Relaxed surfaces of VCr (Pm-3m)

Miller indices refer to the conventional cell with roughly a = 2.9 Å. A slab's termination, or an adsorbate's site, needn't be the most stable one. Unless it was free, the lattice is the bulk crystal's, which may come from another functional.

A (100) slab (5 Cr and 5 V atoms, net moment 3.7 μB), relaxed in r2SCAN with the first 4 atoms held:
10
Lattice="2.9434 0 0 0 2.9434 0 0 0 27.8054" pbc="T T F"
Cr 1.472 1.472 11.695
V 0 0 13.167
Cr 1.472 1.472 14.639
V 0 0 16.11
V 0 0 7.249
Cr 1.472 1.472 8.722
V 0 0 10.225
Cr 1.472 1.472 17.58
V 0 0 19.016
Cr 1.472 1.472 20.537

A (110) slab (7 Cr and 7 V atoms, net moment 4.2 μB), relaxed in r2SCAN:
14
Lattice="2.9434 0 0 0 4.1626 0 0 0 27.0479" pbc="T T F"
V 0 0 7.248
Cr 1.472 2.081 7.298
Cr 1.472 0 9.354
V 0 2.081 9.392
Cr 1.472 2.081 11.439
V 0 0 11.454
Cr 1.472 0 13.524
V 0 2.081 13.524
V 0 0 15.594
Cr 1.472 2.081 15.609
Cr 1.472 0 17.694
V 0 2.081 17.656
Cr 1.472 2.081 19.75
V 0 0 19.8

A (211) slab (9 Cr and 9 V atoms, net moment 5.5 μB), relaxed in r2SCAN:
18
Lattice="4.1626 0 0 0 5.0981 0 0 0 24.1732" pbc="T T F"
Cr 0 2.491 7.292
V 0 5.029 7.325
Cr 2.081 0.878 8.488
V 2.081 3.454 8.483
V 0 1.696 9.714
Cr 0 4.252 9.652
Cr 2.081 2.549 10.887
V 2.081 5.088 10.906
Cr 0 0.85 12.087
V 0 3.399 12.087
V 2.081 1.709 13.267
Cr 2.081 4.249 13.287
V 0 0.004 14.459
Cr 0 2.545 14.521
Cr 2.081 0.821 15.685
V 2.081 3.343 15.69
V 0 1.769 16.848
Cr 0 4.307 16.881

A (310) slab (11 Cr and 11 V atoms, net moment 7.5 μB), relaxed in r2SCAN:
22
Lattice="2.9434 0 0 0 9.3079 0 0 0 23.8679" pbc="T T F"
Cr 1.472 4.605 7.273
V 0 9.154 7.327
Cr 1.472 1.887 8.188
V 0 6.595 8.172
Cr 1.472 8.4 9.124
V 0 3.769 9.184
Cr 1.472 5.609 10.047
V 0 0.935 10.08
Cr 1.472 2.789 11.009
V 0 7.435 11.009
Cr 1.472 0 11.934
V 0 4.654 11.934
V 0 1.873 12.858
Cr 1.472 6.519 12.859
Cr 1.472 3.699 13.821
V 0 8.373 13.788
Cr 1.472 0.908 14.744
V 0 5.539 14.684
V 0 2.713 15.696
Cr 1.472 7.421 15.68
V 0 0.154 16.541
Cr 1.472 4.703 16.595

A (320) slab (13 Cr and 13 V atoms, net moment 8 μB), relaxed in r2SCAN with the first 10 atoms held:
26
Lattice="2.9434 0 0 0 10.6126 0 0 0 24.7645" pbc="T T F"
V 0 5.714 10.545
Cr 1.472 7.755 10.954
V 0 9.796 11.362
Cr 1.472 1.225 11.77
V 0 3.265 12.178
Cr 1.472 5.306 12.586
V 0 7.347 12.994
Cr 1.472 9.388 13.403
V 0 0.816 13.811
Cr 1.472 2.857 14.219
V 0 10.41 7.371
Cr 1.472 2.011 7.682
V 0 4.112 8.045
Cr 1.472 6.136 8.477
V 0 8.202 8.885
Cr 1.472 10.208 9.318
V 0 1.651 9.747
Cr 1.472 3.692 10.114
V 0 4.893 14.603
Cr 1.472 6.918 15.068
V 0 8.948 15.405
Cr 1.472 0.383 15.855
V 0 2.401 16.29
Cr 1.472 4.449 16.659
V 0 6.498 17.128
Cr 1.472 8.635 17.474

A (221) slab (11 Cr and 11 V atoms, net moment 8.4 μB), relaxed in r2SCAN with the first 8 atoms held:
22
Lattice="4.1626 0 0 2.0813 6.2439 0 0 0 24.862" pbc="T T F"
V 4.163 4.163 10.714
Cr 2.081 5.55 11.205
V 2.081 0.694 11.695
Cr 4.163 2.081 12.186
V 2.081 3.469 12.676
Cr 4.163 4.856 13.167
V 0 0 13.657
Cr 2.081 1.388 14.148
Cr 4.163 0.491 7.224
V 2.081 2.091 7.766
Cr 4.163 3.496 8.205
V 2.081 4.81 8.822
Cr 4.163 6.237 9.231
V 4.163 1.357 9.727
Cr 2.081 2.754 10.186
V 4.163 2.791 14.606
Cr 2.081 4.156 15.162
V 4.163 5.559 15.705
Cr 4.163 0.71 16.009
V 2.081 1.962 16.627
Cr 4.163 3.409 17.068
V 2.081 5.032 17.368

A (210) slab (8 Cr and 8 V atoms, net moment 5.5 μB), relaxed in r2SCAN with the first 6 atoms held:
16
Lattice="2.9434 0 0 0 6.5817 0 0 0 24.4325" pbc="T T F"
V 0 2.633 10.571
Cr 1.472 4.607 11.229
V 0 0 11.887
Cr 1.472 1.975 12.545
V 0 3.949 13.204
Cr 1.472 5.924 13.862
Cr 1.472 5.898 7.284
V 0 1.394 7.885
Cr 1.472 3.346 8.586
V 0 5.306 9.292
Cr 1.472 0.694 9.874
V 0 1.296 14.511
Cr 1.472 3.281 15.177
V 0 5.209 15.848
Cr 1.472 0.692 16.533
V 0 2.85 17.087
